Relaxed structures: Fm-3m Cu(110) on R3m CsGeI3(11-20)

6 cells of Cu(110) on 1 of CsGeI3(11-20), with [1-11] along [1-10-1]; the film is strained by −1.8% and −4.6% in the plane and +2.7% along its normal. The learned potential PET-MAD placed the film on the substrate, for up to three pairs of terminations. DFT then relaxed up to 6 Å on each side of the interface, with the rest of the substrate held and the rest of the film rigid, and the same atoms of each slab alone.

The interface (Cs6Cu60Ge6I18), relaxed in r2SCAN+rVV10:
90
Lattice="5.9553 0 0 0.2331 8.5009 0 0 0 50.4" pbc="T T F"
I 3.172 2.799 6.542
Ge 3.184 0.594 8.133
I 5.899 0.033 8.218
Cs 0.163 4.217 8.697
I 3.145 6.309 10.448
I 3.036 1.965 10.513
I 6.019 4.215 12.554
Ge 3.276 4.501 12.554
Cs 6.187 8.499 12.554
I 3.126 6.321 14.62
I 3.01 2.07 14.658
Ge 3.16 0.25 16.724
Cs 6.07 4.248 16.724
I 6.135 8.465 16.724
I 3.01 2.07 18.79
I 3.126 6.321 18.828
I 6.019 4.215 20.893
Ge 3.276 4.501 20.893
Cs 6.187 8.499 20.893
I 3.01 2.07 22.997
I 3.126 6.321 22.959
Ge 3.16 0.25 25.063
Cs 6.07 4.248 25.063
I 6.135 8.465 25.063
I 3.077 2.231 27.04
I 3.133 6.369 27.5
Cs 6.132 8.324 28.677
I 5.854 4.58 30.021
I 2.926 1.032 30.684
Ge 3.114 5.24 31.068
Cu 5.193 5.932 32.339
Cu 3.222 7.341 32.339
Cu 3.07 3.068 32.381
Cu 1.096 4.425 32.353
Cu 1.015 0.227 32.458
Cu 5.014 1.626 32.461
Cu 3.142 5.192 33.627
Cu 1.047 2.345 33.707
Cu 5.072 3.768 33.685
Cu 1.204 6.6 33.654
Cu 5.218 8.003 33.676
Cu 3.016 0.932 33.761
Cu 1.136 4.483 34.941
Cu 1.009 0.209 35.001
Cu 5.021 1.642 34.995
Cu 3.074 3.072 34.967
Cu 5.141 5.885 34.953
Cu 3.197 7.296 34.963
Cu 3.016 0.93 36.278
Cu 1.077 2.354 36.283
Cu 5.088 3.774 36.272
Cu 3.135 5.185 36.259
Cu 1.184 6.588 36.266
Cu 5.191 8.008 36.278
Cu 1.011 0.221 37.561
Cu 5.022 1.641 37.557
Cu 3.082 3.059 37.558
Cu 1.132 4.473 37.555
Cu 5.138 5.892 37.555
Cu 3.186 7.306 37.561
Cu 3.017 0.931 38.857
Cu 1.071 2.348 38.857
Cu 5.08 3.765 38.857
Cu 3.133 5.181 38.857
Cu 1.187 6.598 38.857
Cu 5.196 8.015 38.857
Cu 1.012 0.223 40.128
Cu 5.021 1.64 40.128
Cu 3.075 3.056 40.128
Cu 1.129 4.473 40.128
Cu 5.138 5.89 40.128
Cu 3.191 7.307 40.128
Cu 3.017 0.93 41.397
Cu 1.071 2.347 41.397
Cu 5.08 3.763 41.397
Cu 3.134 5.18 41.397
Cu 1.188 6.597 41.397
Cu 5.197 8.014 41.397
Cu 1.012 0.22 42.709
Cu 5.021 1.636 42.709
Cu 3.075 3.053 42.709
Cu 1.129 4.47 42.709
Cu 5.138 5.887 42.709
Cu 3.192 7.304 42.709
Cu 3.016 0.927 43.902
Cu 1.069 2.344 43.902
Cu 5.079 3.761 43.902
Cu 3.132 5.178 43.902
Cu 1.186 6.595 43.902
Cu 5.195 8.011 43.902

The strained slab of Fm-3m Cu(110) alone (Cu60), relaxed in r2SCAN+rVV10:
60
Lattice="5.9553 0 0 0.2331 8.5009 0 0 0 25.6" pbc="T T F"
Cu 1.003 0.215 7.04
Cu 5.012 1.632 7.04
Cu 3.065 3.049 7.04
Cu 1.119 4.466 7.04
Cu 5.128 5.883 7.04
Cu 3.182 7.299 7.04
Cu 3.007 0.924 8.233
Cu 1.061 2.341 8.233
Cu 5.07 3.757 8.233
Cu 3.124 5.174 8.233
Cu 1.177 6.591 8.233
Cu 5.186 8.008 8.233
Cu 1.003 0.216 9.576
Cu 5.012 1.632 9.576
Cu 3.065 3.049 9.576
Cu 1.119 4.466 9.576
Cu 5.128 5.883 9.576
Cu 3.182 7.3 9.576
Cu 3.007 0.924 10.852
Cu 1.061 2.341 10.852
Cu 5.07 3.758 10.852
Cu 3.124 5.175 10.852
Cu 1.178 6.591 10.852
Cu 5.187 8.008 10.852
Cu 1.003 0.216 12.148
Cu 5.012 1.633 12.148
Cu 3.066 3.049 12.148
Cu 1.119 4.466 12.148
Cu 5.128 5.883 12.148
Cu 3.182 7.3 12.148
Cu 3.007 0.924 13.438
Cu 1.061 2.341 13.438
Cu 5.07 3.758 13.438
Cu 3.124 5.175 13.438
Cu 1.178 6.591 13.438
Cu 5.187 8.008 13.438
Cu 1.003 0.216 14.709
Cu 5.012 1.633 14.709
Cu 3.065 3.05 14.709
Cu 1.119 4.466 14.709
Cu 5.128 5.883 14.709
Cu 3.182 7.3 14.709
Cu 3.008 0.923 15.978
Cu 1.062 2.34 15.978
Cu 5.071 3.757 15.978
Cu 3.124 5.173 15.978
Cu 1.178 6.59 15.978
Cu 5.187 8.007 15.978
Cu 1.003 0.213 17.29
Cu 5.012 1.63 17.29
Cu 3.066 3.046 17.29
Cu 1.119 4.463 17.29
Cu 5.128 5.88 17.29
Cu 3.182 7.297 17.29
Cu 3.006 0.92 18.483
Cu 1.06 2.337 18.483
Cu 5.069 3.754 18.483
Cu 3.123 5.171 18.483
Cu 1.177 6.588 18.483
Cu 5.186 8.005 18.483
